Relaxed structures: Ca(001) on KBr(001) (rock salt structure)

The metal film is strained to fit the substrate, and the learned potential PET-MAD placed it. DFT then relaxed the substrate's upper half and the film's two nearest planes, with the rest of the film rigid.

The interface (21 Br, 40 Ca and 21 K atoms), relaxed in r2SCAN+rVV10:
82
Lattice="4.6221 9.2442 0 -13.8663 4.6221 0 0 0 29.5429" pbc="T T F"
Br -2.311 2.307 5.5
K -9.242 4.617 5.517
K -4.62 4.617 5.517
K 0.002 4.617 5.517
Br -11.555 6.929 5.5
Br -6.933 6.929 5.5
Br -2.311 6.929 5.5
Br 2.311 6.929 5.5
K -9.242 9.239 5.517
K -4.62 9.239 5.517
K 0.002 9.239 5.517
Br -6.933 11.551 5.5
Br -2.311 11.551 5.5
K -9.242 13.861 5.517
Br 0 0 8.8
K -6.933 2.311 8.8
K -2.311 2.311 8.8
Br -9.244 4.622 8.8
Br -4.622 4.622 8.8
Br 0 4.622 8.8
K -11.555 6.933 8.8
K -6.933 6.933 8.8
K -2.311 6.933 8.8
K 2.311 6.933 8.8
Br -9.244 9.244 8.8
Br -4.622 9.244 8.8
Br 0 9.244 8.8
K -6.933 11.555 8.8
Br -2.344 2.328 11.946
K -9.275 4.653 12.001
K -9.244 9.205 12.036
K -4.695 9.333 12.028
K -4.59 4.649 12.085
K -0.053 4.59 12.07
Br -6.898 6.966 12.123
K -0.016 9.312 12.069
K 4.523 9.257 12.077
Br -7.036 11.577 12.122
Br -7.059 2.391 12.195
Br 2.282 6.823 12.187
Br -11.501 6.898 12.201
Br -2.358 7.085 12.199
Ca -6.576 7.276 15.229
Ca -7.434 11.32 15.224
Ca 2.471 6.073 15.328
Ca -10.49 6.665 15.301
Ca -2.624 7.902 15.337
Ca -3.522 11.911 15.299
Ca -1.069 4.501 15.945
Ca -0.08 0.857 15.985
Ca -4.716 3.885 16.006
Ca 0.895 9.487 15.959
Ca -8.85 8.889 18.104
Ca -5.187 9.723 18.11
Ca -11.134 4.182 18.274
Ca -7.543 5.178 18.27
Ca 1.416 3.341 18.418
Ca -0.09 6.99 18.445
Ca -1.589 10.644 18.429
Ca -3.781 6.186 18.494
Ca 3.599 7.807 18.491
Ca -2.396 2.375 18.629
Ca 0.137 0.988 21.211
Ca -4.947 3.761 21.211
Ca -1.249 4.685 21.211
Ca 2.448 5.61 21.211
Ca -10.031 6.534 21.211
Ca -6.334 7.459 21.211
Ca -2.636 8.383 21.211
Ca 1.062 9.307 21.211
Ca -7.72 11.156 21.211
Ca -4.023 12.081 21.211
Ca -2.405 2.374 23.985
Ca 1.293 3.299 23.985
Ca -11.187 4.223 23.985
Ca -7.489 5.148 23.985
Ca -3.791 6.072 23.985
Ca -0.094 6.996 23.985
Ca 3.604 7.921 23.985
Ca -8.876 8.845 23.985
Ca -5.178 9.77 23.985
Ca -1.48 10.694 23.985

The substrate's slab alone (21 Br and 21 K atoms), relaxed in r2SCAN+rVV10:
42
Lattice="4.6221 9.2442 0 -13.8663 4.6221 0 0 0 29.5429" pbc="T T F"
Br -2.311 2.307 5.5
K -9.242 4.617 5.517
K -4.62 4.617 5.517
K 0.002 4.617 5.517
Br -11.555 6.929 5.5
Br -6.933 6.929 5.5
Br -2.311 6.929 5.5
Br 2.311 6.929 5.5
K -9.242 9.239 5.517
K -4.62 9.239 5.517
K 0.002 9.239 5.517
Br -6.933 11.551 5.5
Br -2.311 11.551 5.5
K -9.242 13.861 5.517
Br 0 0 8.8
K -6.933 2.311 8.8
K -2.311 2.311 8.8
Br -9.244 4.622 8.8
Br -4.622 4.622 8.8
Br 0 4.622 8.8
K -11.555 6.933 8.8
K -6.933 6.933 8.8
K -2.311 6.933 8.8
K 2.311 6.933 8.8
Br -9.244 9.244 8.8
Br -4.622 9.244 8.8
Br 0 9.244 8.8
K -6.933 11.555 8.8
K -0.039 0.018 12.044
Br -2.334 2.324 12.026
K -9.265 4.641 12.034
K -4.629 4.634 12.046
K -0.036 4.624 12.042
K -9.257 9.247 12.041
K -4.653 9.274 12.039
K -0.012 9.269 12.043
Br -6.98 2.342 12.094
Br -11.552 6.933 12.093
Br 2.284 6.917 12.101
Br -6.938 6.952 12.097
Br -2.332 6.975 12.1
Br -6.971 11.572 12.097

The strained film alone (40 Ca atoms), relaxed in r2SCAN+rVV10:
40
Lattice="4.6221 9.2442 0 -13.8663 4.6221 0 0 0 29.5429" pbc="T T F"
Ca 2.486 5.652 15.607
Ca -10.083 6.508 15.607
Ca -6.382 7.436 15.603
Ca -2.67 8.339 15.609
Ca -7.669 11.179 15.602
Ca -3.969 12.105 15.61
Ca 0.081 0.966 15.655
Ca -4.887 3.786 15.655
Ca -1.208 4.676 15.668
Ca 1.023 9.318 15.67
Ca -2.405 2.375 18.412
Ca 1.301 3.31 18.374
Ca -11.174 4.214 18.383
Ca -7.497 5.156 18.385
Ca -3.798 6.077 18.399
Ca -0.092 6.995 18.399
Ca 3.613 7.916 18.398
Ca -8.875 8.85 18.363
Ca -5.179 9.763 18.364
Ca -1.487 10.681 18.374
Ca 0.137 0.988 21.211
Ca -4.947 3.761 21.211
Ca -1.249 4.685 21.211
Ca 2.448 5.61 21.211
Ca -10.031 6.534 21.211
Ca -6.334 7.459 21.211
Ca -2.636 8.383 21.211
Ca 1.062 9.307 21.211
Ca -7.72 11.156 21.211
Ca -4.023 12.081 21.211
Ca -2.405 2.374 23.985
Ca 1.293 3.299 23.985
Ca -11.187 4.223 23.985
Ca -7.489 5.148 23.985
Ca -3.791 6.072 23.985
Ca -0.094 6.996 23.985
Ca 3.604 7.921 23.985
Ca -8.876 8.845 23.985
Ca -5.178 9.77 23.985
Ca -1.48 10.694 23.985

The substrate's slab alone (21 Br and 21 K atoms), relaxed in r2SCAN+rVV10:
42
Lattice="4.6221 9.2442 0 -13.8663 4.6221 0 0 0 29.5429" pbc="T T F"
Br -2.311 2.307 5.5
K -9.242 4.617 5.517
K -4.62 4.617 5.517
K 0.002 4.617 5.517
Br -11.555 6.929 5.5
Br -6.933 6.929 5.5
Br -2.311 6.929 5.5
Br 2.311 6.929 5.5
K -9.242 9.239 5.517
K -4.62 9.239 5.517
K 0.002 9.239 5.517
Br -6.933 11.551 5.5
Br -2.311 11.551 5.5
K -9.242 13.861 5.517
Br 0 0 8.8
K -6.933 2.311 8.8
K -2.311 2.311 8.8
Br -9.244 4.622 8.8
Br -4.622 4.622 8.8
Br 0 4.622 8.8
K -11.555 6.933 8.8
K -6.933 6.933 8.8
K -2.311 6.933 8.8
K 2.311 6.933 8.8
Br -9.244 9.244 8.8
Br -4.622 9.244 8.8
Br 0 9.244 8.8
K -6.933 11.555 8.8
K 0.001 0.001 12.086
Br -2.316 2.309 12.097
K -9.243 4.623 12.086
K -4.621 4.623 12.086
K 0.001 4.623 12.086
Br -11.56 6.932 12.097
Br -6.938 6.932 12.097
Br -2.316 6.932 12.097
Br 2.306 6.932 12.097
K -9.243 9.245 12.086
K -4.621 9.245 12.086
K 0.001 9.245 12.086
Br -6.938 11.554 12.097
Br -2.316 11.554 12.097

The strained film alone (40 Ca atoms), relaxed in r2SCAN+rVV10:
40
Lattice="4.6221 9.2442 0 -13.8663 4.6221 0 0 0 29.5429" pbc="T T F"
Ca 0.026 1.143 14.114
Ca -8.756 2.992 14.114
Ca -5.058 3.917 14.114
Ca -1.361 4.841 14.114
Ca 2.337 5.766 14.114
Ca -10.143 6.69 14.114
Ca -6.445 7.614 14.114
Ca -2.747 8.539 14.114
Ca 0.95 9.463 14.114
Ca -7.832 11.312 14.114
Ca -2.511 2.533 16.901
Ca 1.187 3.458 16.901
Ca -11.292 4.382 16.901
Ca -7.595 5.307 16.901
Ca -3.897 6.231 16.901
Ca -0.199 7.155 16.901
Ca 3.498 8.08 16.901
Ca -8.981 9.004 16.901
Ca -5.284 9.929 16.901
Ca -1.586 10.853 16.901
Ca 0.031 1.148 19.783
Ca -8.751 2.997 19.783
Ca -5.054 3.921 19.783
Ca -1.356 4.846 19.783
Ca 2.342 5.77 19.783
Ca -10.138 6.695 19.783
Ca -6.44 7.619 19.783
Ca -2.742 8.543 19.783
Ca 0.955 9.468 19.783
Ca -7.827 11.317 19.783
Ca -2.511 2.535 22.557
Ca 1.186 3.459 22.557
Ca -11.293 4.384 22.557
Ca -7.596 5.308 22.557
Ca -3.898 6.232 22.557
Ca -0.2 7.157 22.557
Ca 3.497 8.081 22.557
Ca -8.982 9.006 22.557
Ca -5.285 9.93 22.557
Ca -1.587 10.854 22.557
